Relaxed structures: R-3m KErTe2(0001) on P-3m1 TiS2(0001)

4 cells of KErTe2(0001) on 7 of TiS2(0001), with [2-1-10] along [5-4-10]; the film is strained by +1.9% and +1.9% in the plane and −1.6% along its normal. The learned potential PET-MAD placed the film on the substrate, for up to three pairs of terminations. DFT then relaxed up to 6 Å on each side of the interface, with the rest of the substrate held and the rest of the film rigid, and the same atoms of each slab alone.

The interface (12 Er, 12 K, 56 S, 24 Te and 28 Ti atoms), relaxed in r2SCAN+rVV10:
132
Lattice="-1.7061 8.8651 0 -6.8243 -5.9101 0 0 0 60.48" pbc="T T F"
S -6.826 -1.976 7.157
S -3.414 -1.976 7.157
S -5.12 0.979 7.157
S -1.708 0.979 7.157
S -6.826 3.934 7.157
S -3.414 3.934 7.157
S -1.708 6.889 7.157
Ti -5.123 -2.968 8.569
Ti -6.829 -0.013 8.569
Ti -3.417 -0.013 8.569
Ti -5.123 2.942 8.569
Ti -1.711 2.942 8.569
Ti -3.417 5.897 8.569
Ti -1.711 8.852 8.569
S -6.826 -3.945 9.973
S -5.12 -0.99 9.973
S -1.708 -0.99 9.973
S -6.826 1.965 9.973
S -3.414 1.965 9.973
S -5.12 4.92 9.973
S -1.708 4.92 9.973
S -6.824 -1.97 12.883
S -3.412 -1.97 12.883
S -5.118 0.985 12.883
S -1.706 0.985 12.883
S -6.824 3.94 12.883
S -3.412 3.94 12.883
S -1.706 6.895 12.883
Ti -5.118 -2.955 14.29
Ti -6.824 0 14.29
Ti -3.412 0 14.29
Ti 0 0 14.29
Ti -5.118 2.955 14.29
Ti -1.706 2.955 14.29
Ti -3.412 5.91 14.29
S -6.824 -3.94 15.696
S -5.118 -0.985 15.696
S -1.706 -0.985 15.696
S -6.824 1.97 15.696
S -3.412 1.97 15.696
S -5.118 4.925 15.696
S -1.706 4.925 15.696
S -6.824 -1.97 18.607
S -3.412 -1.97 18.607
S -5.118 0.985 18.607
S -1.706 0.985 18.607
S -6.824 3.94 18.607
S -3.412 3.94 18.607
S -1.706 6.895 18.607
Ti -5.118 -2.955 20.014
Ti -6.824 0 20.014
Ti -3.412 0 20.014
Ti 0 0 20.014
Ti -5.118 2.955 20.014
Ti -1.706 2.955 20.014
Ti -3.412 5.91 20.014
S -6.824 -3.94 21.42
S -5.118 -0.985 21.42
S -1.706 -0.985 21.42
S -6.824 1.97 21.42
S -3.412 1.97 21.42
S -5.118 4.925 21.42
S -1.706 4.925 21.42
S -6.814 -1.959 24.345
S -3.417 -1.971 24.334
S -5.133 1.001 24.343
S -1.705 1 24.327
S -3.413 3.944 24.335
S -6.82 3.951 24.343
S -1.703 6.901 24.338
Ti -6.834 -0.009 25.745
Ti -3.43 0.001 25.699
Ti -0.013 0.008 25.705
Ti -5.113 2.972 25.741
Ti -1.688 2.975 25.73
Ti -3.41 5.895 25.73
Ti -5.103 -2.96 25.753
S -1.724 -0.993 27.131
S -3.386 1.972 27.144
S -6.823 -3.942 27.163
S -5.109 -0.984 27.168
S -6.836 1.977 27.179
S -5.11 4.919 27.171
S -1.704 4.923 27.165
K -0.42 -0.033 29.738
K -4.915 1.187 29.712
Te -3.099 6.223 31.931
Te -5.68 -1.209 31.965
Te -2.265 1.798 31.96
Te -6.487 3.275 31.987
Er -6.518 -3.623 33.591
Er -3.106 -0.687 33.575
Er -7.373 0.791 33.582
Er -3.936 3.788 33.581
Te -3.951 -3.124 35.285
Te -0.539 -0.169 35.285
Te -4.804 1.308 35.285
Te -1.392 4.263 35.285
K -5.658 -1.155 37.611
K -2.246 1.8 37.611
K -6.511 3.277 37.611
K -3.099 6.232 37.611
Te -6.51 -3.618 39.939
Te -3.098 -0.663 39.939
Te -7.364 0.814 39.939
Te -3.951 3.769 39.939
Er -3.953 -3.123 41.599
Er -0.54 -0.168 41.599
Er -4.806 1.31 41.599
Er -1.393 4.265 41.599
Te -5.657 -1.154 43.258
Te -2.245 1.801 43.258
Te -6.51 3.278 43.258
Te -3.098 6.233 43.258
K -6.511 -3.618 45.585
K -3.099 -0.663 45.585
K -7.364 0.815 45.585
K -3.952 3.77 45.585
Te -3.951 -3.126 47.913
Te -0.539 -0.171 47.913
Te -4.804 1.307 47.913
Te -1.392 4.262 47.913
Er -5.662 -1.175 49.601
Er -2.238 1.82 49.605
Er -6.503 3.298 49.605
Er -3.103 6.213 49.601
Te -6.497 -3.586 51.303
Te -3.105 -0.687 51.305
Te -7.37 0.791 51.305
Te -3.938 3.802 51.303
K -0.532 -0.156 53.275
K -4.797 1.322 53.275

The strained slab of R-3m KErTe2(0001) alone (12 Er, 12 K and 24 Te atoms), relaxed in r2SCAN+rVV10:
48
Lattice="-1.7061 8.8651 0 -6.8243 -5.9101 0 0 0 38.4" pbc="T T F"
K -0.559 -0.191 7.602
K -4.824 1.286 7.602
Te -5.685 -1.201 9.547
Te -3.126 6.186 9.547
Te -2.249 1.825 9.559
Te -6.514 3.302 9.559
Er -6.518 -3.604 11.231
Er -3.122 -0.696 11.208
Er -7.387 0.782 11.208
Er -3.959 3.784 11.231
Te -3.967 -3.133 12.885
Te -0.555 -0.178 12.885
Te -4.82 1.3 12.885
Te -1.408 4.255 12.885
K -5.674 -1.164 15.212
K -2.261 1.791 15.212
K -6.527 3.268 15.212
K -3.115 6.223 15.212
Te -6.526 -3.627 17.539
Te -3.114 -0.672 17.539
Te -7.379 0.806 17.539
Te -3.967 3.761 17.539
Er -3.968 -3.132 19.2
Er -0.556 -0.177 19.2
Er -4.821 1.301 19.2
Er -1.409 4.256 19.2
Te -5.673 -1.163 20.859
Te -2.261 1.792 20.859
Te -6.526 3.269 20.859
Te -3.114 6.224 20.859
K -6.527 -3.627 23.186
K -3.115 -0.672 23.186
K -7.38 0.806 23.186
K -3.967 3.761 23.186
Te -3.967 -3.134 25.513
Te -0.555 -0.179 25.513
Te -4.82 1.298 25.513
Te -1.408 4.253 25.513
Er -5.678 -1.183 27.201
Er -2.253 1.811 27.206
Er -6.519 3.289 27.206
Er -3.119 6.204 27.201
Te -6.513 -3.595 28.904
Te -3.121 -0.696 28.906
Te -7.386 0.782 28.906
Te -3.954 3.793 28.904
K -0.548 -0.165 30.875
K -4.813 1.313 30.875
